Relaxed structures from a DFT study of amorphous Rh80B20; melt-quenched

They can include metastable forms, forms that only their symmetry keeps from distorting, and reference structures, such as a clean host or a free molecule. Many lattices were held, and may come from another functional. Learned potentials proposed many of the starting structures, and made any amorphous part.

A cell of the glass (28 B and 112 Rh atoms), relaxed in PBEsol with its volume free:
140
Lattice="12.0348 0 0 0 12.0348 0 0 0 12.0348" pbc="T T T"
B 1.299 4.566 0.238
B 5.08 7.63 0.179
Rh 0.196 11.684 0.236
Rh 9.527 0.381 0.601
Rh 4.059 9.422 0.629
B 1.982 7.744 0.712
B 5.708 1.619 0.787
Rh 11.632 1.97 0.913
Rh 6.337 3.714 0.903
B 4.424 4.581 0.921
Rh 10.24 7.047 0.899
Rh 3.905 2.587 0.96
Rh 11.406 4.689 1.196
Rh 8.575 5.071 1.327
Rh 1.664 9.79 1.417
Rh 2.694 5.599 1.465
B 10.811 11.068 1.561
Rh 5.417 6.263 1.742
Rh 7.818 7.629 1.709
Rh 7.587 10.752 1.736
B 5.44 10.644 1.788
Rh 2.055 0.73 1.965
Rh 1.491 3.313 1.997
Rh 0.435 7.442 2.065
Rh 7.416 1.449 2.163
Rh 4.764 0.533 2.327
Rh 10.263 9.259 2.308
Rh 9.779 2.874 2.43
B 7.684 3.471 2.545
Rh 3.096 7.867 2.61
Rh 5.658 8.748 2.599
B 10.069 4.964 2.865
Rh 3.542 10.424 3.143
Rh 9.691 11.936 3.21
Rh 0.139 10.821 3.276
Rh 11.902 1.567 3.404
B 1.373 8.806 3.415
Rh 5.821 4.003 3.482
Rh 3.534 2.516 3.638
B 0.321 3.587 3.748
Rh 9.505 6.899 3.659
Rh 11.824 5.623 3.785
Rh 6.811 6.619 3.849
Rh 8.112 9.21 3.773
B 7.672 0.106 3.868
Rh 2.196 4.708 3.985
Rh 4.286 6.067 4.11
Rh 8.426 4.557 4.152
Rh 6.058 10.863 4.19
B 10.054 9.971 4.345
Rh 2.325 0.281 4.412
Rh 5.916 1.48 4.369
Rh 11.558 8.314 4.441
Rh 8.562 1.98 4.725
B 0.375 0.099 4.927
Rh 1.925 7.113 4.918
Rh 4.301 8.607 4.945
Rh 10.711 3.584 5.095
B 4.922 3.162 5.23
Rh 1.751 9.815 5.169
Rh 1.425 2.551 5.338
B 5.745 7.145 5.591
Rh 8.667 11.23 5.627
Rh 10.841 1.146 5.776
Rh 3.939 11.004 5.844
B 7.277 0.797 5.9
Rh 6.009 4.937 5.906
Rh 6.805 8.945 5.909
Rh 8.087 6.581 6.008
Rh 11.347 10.6 5.972
Rh 10.542 6.245 6.119
Rh 9.452 8.693 6.052
Rh 3.816 1.527 6.15
Rh 0.803 4.994 6.225
Rh 3.41 4.234 6.25
B 2.713 8.33 6.528
Rh 8.64 4.099 6.722
Rh 3.984 6.634 6.677
Rh 6.301 2.436 6.773
Rh 1.319 0.28 6.926
Rh 6.153 11.48 6.943
Rh 0.367 8.095 7.006
Rh 8.748 1.448 7.347
B 2.054 2.972 7.327
B 10.73 4.393 7.255
Rh 11.919 2.681 7.59
B 1.362 6.363 7.614
Rh 4.741 9.058 7.596
Rh 2.257 9.977 7.732
Rh 6.419 7.04 7.799
B 6.918 9.549 7.842
B 10.396 7.454 7.919
B 0.228 10.39 8.003
Rh 10.938 0.145 8.154
Rh 10.419 9.482 8.295
Rh 3.859 12 8.316
Rh 4.202 2.837 8.362
Rh 6.693 4.421 8.403
Rh 8.39 11.07 8.385
Rh 8.885 6.121 8.621
Rh 2.011 4.619 8.651
Rh 11.612 5.788 8.664
Rh 2.697 7.42 8.733
B 7.867 2.708 8.906
Rh 4.433 5.462 8.999
Rh 6.409 1.143 9.107
Rh 1.913 1.835 9.08
Rh 9.848 3.528 9.07
Rh 7.927 8.686 9.474
Rh 5.913 10.514 9.518
Rh 1.063 11.508 9.642
B 6.896 6.244 9.669
Rh 0.679 8.824 9.67
Rh 9.142 1.114 9.864
Rh 5.322 7.928 9.943
Rh 3.253 9.624 10.107
Rh 10.386 7.742 10.229
Rh 11.609 1.552 10.283
Rh 5.541 3.305 10.449
B 4.249 11.428 10.359
Rh 4.012 1.412 10.526
Rh 0.378 3.973 10.54
Rh 10.499 10.929 10.472
Rh 7.847 4.304 10.75
Rh 10.213 5.313 10.979
Rh 7.942 11.185 10.967
Rh 3.119 4.379 11.101
B 1.458 10.069 11.236
Rh 5.6 5.708 11.3
Rh 8.058 6.856 11.319
Rh 3.231 7.087 11.258
Rh 7.354 1.707 11.546
Rh 0.584 6.566 11.513
Rh 1.779 2.067 11.657
Rh 9.688 2.91 11.76
Rh 6.553 9.092 11.915
Rh 2.776 11.618 11.867
Rh 11.693 9.09 12.029
Rh 9.11 9.244 12.018
Rh 5.576 11.695 11.971

A cell of the glass (28 B and 112 Rh atoms), relaxed in PBEsol with its volume free:
140
Lattice="12.0284 0 0 0 12.0284 0 0 0 12.0284" pbc="T T T"
Rh 11.338 11.392 0.113
Rh 4.481 11.779 0.102
B 1.141 10.25 0.232
B 8.049 3.354 0.332
B 4.499 7.331 0.377
Rh 1.079 8.085 0.474
Rh 7.436 0.869 0.623
Rh 10.367 8.923 0.635
Rh 3.542 2.174 0.716
B 6.225 6.74 0.939
B 9.543 0.189 1.038
Rh 8.049 7.734 1.046
Rh 1.763 0.165 1.085
Rh 6.149 3.147 1.201
Rh 2.223 4.343 1.229
Rh 9.652 2.42 1.275
Rh 3.008 9.906 1.259
Rh 10.407 6.378 1.362
Rh 8.324 10.431 1.4
Rh 4.767 5.359 1.496
B 5.398 1.168 1.573
Rh 5.508 8.7 1.584
Rh 11.771 3.807 1.895
Rh 8.309 4.879 1.929
Rh 3.264 7.435 2.236
B 11.486 8.035 2.205
Rh 0.341 10.084 2.278
Rh 5.914 11.202 2.289
Rh 11.453 0.7 2.357
Rh 0.815 6.218 2.466
Rh 1.566 2.17 2.636
B 1.326 8.218 2.652
Rh 3.794 0.735 2.939
B 2.869 5.408 2.901
B 4.305 9.962 2.901
Rh 6.661 6.703 3.05
Rh 8.897 0.42 3.083
Rh 3.811 3.404 3.168
Rh 9.922 9.761 3.153
Rh 6.524 1.559 3.374
Rh 6.317 4.115 3.543
Rh 9.19 7.424 3.479
Rh 9.144 3.046 3.653
Rh 7.298 9.395 3.69
Rh 10.804 5.215 3.822
Rh 2.419 9.535 3.813
Rh 1.423 11.874 3.949
Rh 4.494 5.817 4.135
B 6.956 11.566 4.055
Rh 1.477 4.367 4.186
Rh 4.938 8.369 4.239
Rh 11.601 2.557 4.259
Rh 11.8 7.954 4.27
Rh 8.269 5.261 4.581
Rh 10.976 11.456 4.578
Rh 4.607 11.016 4.685
Rh 2.274 6.994 4.778
Rh 2.497 1.954 5.01
Rh 4.968 2.733 5.405
Rh 8.462 11.09 5.382
Rh 9.677 1.43 5.552
Rh 7.246 7.447 5.563
Rh 7.541 2.927 5.715
B 4.226 0.831 5.848
Rh 9.994 6.671 5.838
Rh 10.168 9.247 5.847
Rh 6.321 0.525 5.894
Rh 0.704 9.923 5.861
Rh 0.317 5.782 6.031
Rh 10.223 3.982 6.105
Rh 5.967 5.018 6.129
Rh 0.422 0.802 6.204
Rh 3.165 4.742 6.204
Rh 3.254 9.227 6.189
B 8.061 9.183 6.314
Rh 2.664 11.701 6.433
Rh 4.548 7.027 6.496
Rh 6.014 9.744 6.501
Rh 0.852 3.263 6.617
Rh 10.438 11.565 7.147
B 8.836 2.49 7.231
Rh 8.172 5.417 7.201
B 4.841 3.794 7.362
Rh 2.181 7.197 7.392
Rh 11.723 7.924 7.542
Rh 3.396 2.204 7.582
B 1.395 9.116 7.695
B 4.748 8.712 7.838
Rh 10.879 2.072 7.868
Rh 9.02 7.935 7.858
Rh 6.345 2.144 7.991
Rh 8.134 10.417 8.039
Rh 4.686 11.848 8.044
B 6.765 11.994 7.962
Rh 10.551 5.609 8.229
Rh 6.521 7.37 8.18
Rh 0.784 11.082 8.232
Rh 1.102 5.104 8.385
Rh 8.613 0.915 8.627
B 1.826 3.225 8.554
Rh 3.08 9.723 8.747
Rh 3.603 4.714 8.833
Rh 8.86 3.642 8.934
Rh 6.272 4.777 8.9
Rh 10.499 9.746 8.854
B 4.908 3.077 9.148
Rh 4.022 7.234 9.211
Rh 1.204 1.422 9.293
Rh 5.951 9.763 9.257
Rh 11.002 0.168 9.668
Rh 8.386 6.248 9.715
Rh 11.462 3.62 9.871
B 11.875 5.757 9.861
Rh 1.438 7.242 9.906
Rh 6.4 0.227 10.125
Rh 3.94 1.461 10.123
B 4.407 11.134 10.066
B 5.081 5.866 10.353
Rh 10.807 7.456 10.363
Rh 8.496 8.854 10.418
Rh 0.515 9.571 10.401
Rh 7.004 2.731 10.664
Rh 2.012 3.538 10.715
Rh 2.326 11.341 10.652
Rh 9.57 1.962 10.823
Rh 6.15 7.653 10.916
B 10.434 9.944 10.856
Rh 8.875 11.429 11.007
Rh 4.659 3.979 11.122
Rh 4.013 9.151 11.122
B 2.12 1.405 11.265
Rh 9.497 4.659 11.502
Rh 3.056 6.21 11.58
B 9.207 6.892 11.597
B 5.462 1.663 11.678
Rh 6.932 5.287 11.665
Rh 6.544 10.216 11.717
Rh 0.12 1.803 11.835
Rh 0.315 5.437 11.825
B 11.163 3.571 11.975

A cell of the glass (28 B and 112 Rh atoms), relaxed in PBEsol with its volume free:
140
Lattice="12.0325 0 0 0 12.0325 0 0 0 12.0325" pbc="T T T"
Rh 5.837 2.638 0.059
Rh 11.822 10.504 0.116
B 1.71 4.65 0.327
Rh 8.371 4.83 0.39
Rh 7.239 0.489 0.454
B 6.296 5.752 0.687
Rh 9.969 6.723 0.707
B 3.188 10.666 0.764
B 1.44 8.185 0.971
Rh 6.489 8.789 0.996
Rh 4.685 0.018 1.065
Rh 10.798 1.126 1.141
Rh 1.274 0.575 1.228
Rh 8.576 2.489 1.186
Rh 0.234 5.807 1.337
Rh 3.792 8.644 1.344
Rh 9.212 11.012 1.377
Rh 3.556 2.352 1.613
Rh 0.565 3.131 1.619
B 4.665 4.098 1.796
Rh 11.568 8.501 1.967
Rh 1.667 10.05 2.028
Rh 7.545 6.629 2.139
Rh 8.932 8.696 2.111
Rh 6.696 4.102 2.164
Rh 10.274 4.342 2.209
Rh 4.776 6.209 2.151
Rh 2.569 4.774 2.289
Rh 6.786 10.91 2.466
Rh 6.314 1.559 2.653
Rh 11.464 11.14 2.738
B 10.043 2.379 2.765
Rh 1.869 7.256 2.842
Rh 8.771 0.804 3.217
Rh 10.26 6.691 3.333
Rh 4.071 10.602 3.262
B 3.514 8.527 3.412
Rh 5.66 8.521 3.415
Rh 1.681 0.083 3.634
Rh 1.984 2.705 3.738
Rh 0.44 5.085 3.849
Rh 4.045 1.116 3.862
Rh 11.563 1.613 3.909
Rh 4.713 3.699 3.872
B 7.262 2.955 3.987
Rh 8.446 4.92 3.977
B 0.116 7.334 3.99
Rh 9.188 10.454 3.957
B 5.753 11.855 4.034
Rh 6.284 6.106 4.386
Rh 11.382 9.232 4.496
Rh 8.276 8.107 4.58
Rh 3.811 6.918 4.721
Rh 2.047 9.165 4.78
Rh 9.22 2.701 4.898
B 2.93 11.137 4.996
Rh 6.835 10.31 5.067
Rh 6.934 1.161 5.235
B 6.32 8.062 5.347
Rh 2.69 4.693 5.433
Rh 10.512 4.811 5.529
B 4.818 4.988 5.538
Rh 0.169 11.435 5.607
Rh 9.639 0.284 5.825
Rh 0.581 3.289 5.781
Rh 6.718 3.91 5.796
Rh 2.3 1.124 5.88
Rh 0.919 6.773 5.866
Rh 10.463 7.313 5.873
B 11.51 1.326 5.986
Rh 4.712 11.764 5.998
Rh 4.47 2.401 6.14
Rh 4.548 9.053 6.17
Rh 8.183 6.14 6.312
Rh 9.539 9.702 6.446
Rh 5.629 6.614 6.857
B 2.122 8.518 6.869
Rh 2.37 10.653 6.953
Rh 0.081 9.098 7.059
Rh 10.71 2.807 7.24
Rh 7.272 8.627 7.168
B 1.618 5.03 7.328
Rh 3.034 6.66 7.292
Rh 7.416 11.409 7.284
Rh 8.217 2.081 7.419
Rh 4.467 4.497 7.599
Rh 2.389 3.037 7.706
Rh 11.63 5.304 7.849
Rh 0.618 1.043 7.854
B 9.137 0.279 7.982
Rh 5.732 1.305 8
Rh 9.005 4.479 8.014
Rh 10.885 11.271 8.032
B 5.135 8.358 8.07
Rh 9.726 7.393 8.293
Rh 5.072 10.613 8.366
Rh 3.232 0.579 8.546
Rh 6.599 3.741 8.491
Rh 7.384 6.335 8.843
Rh 1.002 7.325 8.839
Rh 3.191 8.848 8.867
Rh 8.783 10.002 9.055
Rh 4.698 6.557 9.282
Rh 1.273 10.841 9.279
Rh 10.186 1.586 9.352
Rh 0.229 3.204 9.366
B 6.794 10.805 9.392
B 1.859 1.887 9.5
Rh 2.5 5.014 9.459
Rh 11.291 9.148 9.54
B 11.215 6.711 9.571
Rh 7.77 0.641 9.711
Rh 6.407 8.634 9.727
B 3.423 10.789 9.716
Rh 4.249 2.911 9.788
B 8.528 8.098 9.84
B 6.369 2.289 9.995
B 2.743 7.148 9.982
B 11.455 11.168 10.112
Rh 9.626 5.585 10.279
Rh 5.265 0.44 10.443
Rh 8.3 3.199 10.409
Rh 0.195 0.956 10.826
Rh 6.231 4.923 10.762
Rh 0.241 5.285 10.779
Rh 9.745 11.708 11.069
Rh 2.694 0.076 11.221
Rh 2.136 9.362 11.333
Rh 4.717 10.007 11.277
B 9.465 1.717 11.428
Rh 2.064 2.79 11.391
Rh 7.717 7.115 11.447
Rh 7.423 10.392 11.358
Rh 11.993 7.762 11.483
Rh 9.603 8.996 11.568
B 3.956 1.722 11.674
Rh 10.725 3.41 11.714
Rh 5.052 7.138 11.697
Rh 2.446 6.677 11.925
Rh 3.941 4.581 11.985
